Relaxed crystal structures

Sb2Se (P-3m1), relaxed in r2SCAN+D4:
{"group": "P-3m1", "cell": {"a": 4.169, "c": 17.485}, "sites": [["Sb", "2c", 0, 0, 0.3373], ["Sb", "2d", "1/3", "2/3", 0.1024], ["Sb", "2d", "1/3", "2/3", 0.4272], ["Se", "1a", 0, 0, 0], ["Se", "2d", "1/3", "2/3", 0.8129]]}

As2Se (P-3m1), relaxed in r2SCAN+D4:
{"group": "P-3m1", "cell": {"a": 3.742, "c": 17.066}, "sites": [["As", "2c", 0, 0, 0.3555], ["As", "2d", "1/3", "2/3", 0.1026], ["As", "2d", "1/3", "2/3", 0.4314], ["Se", "1a", 0, 0, 0], ["Se", "2d", "1/3", "2/3", 0.8118]]}

Bi2Se (P-3m1), relaxed in r2SCAN+D4:
{"group": "P-3m1", "cell": {"a": 4.329, "c": 17.773}, "sites": [["Bi", "2c", 0, 0, 0.328], ["Bi", "2d", "1/3", "2/3", 0.1021], ["Bi", "2d", "1/3", "2/3", 0.4233], ["Se", "1a", 0, 0, 0], ["Se", "2d", "1/3", "2/3", 0.815]]}

Bi2S (P-3m1), relaxed in r2SCAN+D4:
{"group": "P-3m1", "cell": {"a": 4.254, "c": 17.341}, "sites": [["Bi", "2c", 0, 0, 0.3197], ["Bi", "2d", "1/3", "2/3", 0.0985], ["Bi", "2d", "1/3", "2/3", 0.4191], ["S", "1a", 0, 0, 0], ["S", "2d", "1/3", "2/3", 0.825]]}

Sb2Te (P-3m1), relaxed in rev-vdW-DF2:
{"group": "P-3m1", "cell": {"a": 4.346, "c": 17.629}, "sites": [["Sb", "2c", 0, 0, 0.3469], ["Sb", "2d", "1/3", "2/3", 0.1114], ["Sb", "2d", "1/3", "2/3", 0.4342], ["Te", "1a", 0, 0, 0], ["Te", "2d", "1/3", "2/3", 0.7917]]}
